Relaxed structures from a DFT study of the aqueous cleavage of the Si-O bond of Si(CH2Cl)(OH)2-OSiH3 (a cluster model of a low-k film or a silane's monolayer) by HF; 3 further explicit waters

They can include metastable forms and fragments. Learned potentials proposed many of the starting structures.

The reactants' complex (1 C, 1 Cl, 1 F, 14 H, 6 O and 2 Si atoms, singlet), relaxed in B3LYP-D4 in a continuum of water:
25
pbc="F F F"
O 0.439 -1.864 0.157
Si -0.807 -0.94 0.668
O -0.269 0.428 1.399
C -1.871 -1.972 1.802
Cl -0.972 -2.443 3.314
O -1.775 -0.474 -0.555
Si -2 -0.076 -2.136
F 2.691 -0.494 -0.418
O 2.283 0.34 2.18
O 0.186 2.547 -0.301
O 1.873 1.226 -1.803
H 1.288 -1.433 -0.095
H 0.648 0.422 1.795
H -2.766 -1.422 2.123
H -2.192 -2.905 1.319
H -3.033 -0.969 -2.71
H -0.729 -0.231 -2.885
H -2.455 1.331 -2.216
H -0.624 2.857 -0.733
H 2.626 0.101 1.293
H 2.663 1.211 2.375
H -0.101 1.856 0.342
H 2.31 0.314 -1.083
H 1.397 0.833 -2.554
H 1.19 1.756 -1.278

The products' complex (1 C, 1 Cl, 1 F, 14 H, 6 O and 2 Si atoms, singlet), relaxed in B3LYP-D4 in a continuum of water:
25
pbc="F F F"
O 1.363 -0.62 1.58
Si 0.233 -1.679 1.108
O -0.372 -1.373 -0.372
C -1.051 -1.844 2.448
Cl -1.981 -0.293 2.648
O -1.324 1.031 -0.795
Si -2.854 1.592 -0.492
F 0.889 -3.151 0.956
O 1.672 -1.042 -2.316
O 2.674 0.602 -0.411
O 0.794 2.583 -0.598
H 3.636 0.718 -0.393
H -0.773 -0.469 -0.545
H -1.782 -2.628 2.214
H -0.592 -2.071 3.421
H -3.733 0.404 -0.431
H -3.302 2.49 -1.588
H -2.91 2.343 0.787
H 2.144 -1.87 -2.495
H 0.951 3.118 -1.391
H 0.913 -1.297 -1.75
H 1.919 -0.157 0.895
H 2.471 0.004 -1.178
H 1.553 1.951 -0.555
H -0.538 1.657 -0.747

An intermediate (1 C, 1 Cl, 1 F, 14 H, 6 O and 2 Si atoms, singlet), relaxed in B3LYP-D4 in a continuum of water:
25
pbc="F F F"
O -2.271 1.004 1.574
Si -0.657 0.578 1.414
O -0.007 -0.845 2.071
C 0.572 1.699 0.489
Cl -0.13 2.503 -0.995
O -1.085 -0.337 -0.064
Si -2.557 -0.539 -0.781
F -0.291 1.397 2.923
O 1.988 -2.185 0.791
O 2.012 0.553 -2.611
O 0.833 -1.38 -1.34
H -2.465 1.537 2.358
H 0.304 -0.71 2.979
H 0.949 2.52 1.108
H 1.43 1.113 0.131
H -2.309 -1.36 -1.995
H -3.175 0.739 -1.208
H -3.508 -1.275 0.089
H 2.832 -1.755 1.003
H 1.307 -1.721 1.345
H 1.427 -1.727 -0.579
H 1.327 -0.651 -1.848
H 1.992 0.444 -3.576
H 0.032 -0.932 -0.847
H 1.451 1.33 -2.432

An intermediate (1 C, 1 Cl, 1 F, 14 H, 6 O and 2 Si atoms, singlet), relaxed in B3LYP-D4 in a continuum of water:
25
pbc="F F F"
O 1.424 -0.859 -0.75
Si 1.031 -1.263 0.826
O 1.535 -0.325 2.103
C -0.328 -2.561 1.028
Cl -1.251 -2.355 2.586
O -0.337 0.095 0.67
Si -0.528 1.487 1.606
F 2.318 -2.366 0.976
O -1.949 -0.197 -1.251
O -1.136 1.903 -2.699
O 1.427 1.674 -1.816
H 2.164 -1.367 -1.115
H 2.327 -0.637 2.564
H -1.072 -2.491 0.223
H 0.075 -3.581 1.048
H -1.726 2.145 1.035
H 0.645 2.371 1.458
H -0.771 1.14 3.019
H 1.44 0.784 -1.389
H -1.017 -0.04 -0.106
H -2.872 -0.083 -0.977
H -1.12 1.78 -3.66
H -0.185 1.877 -2.417
H 1.651 2.298 -1.11
H -1.744 0.572 -1.854
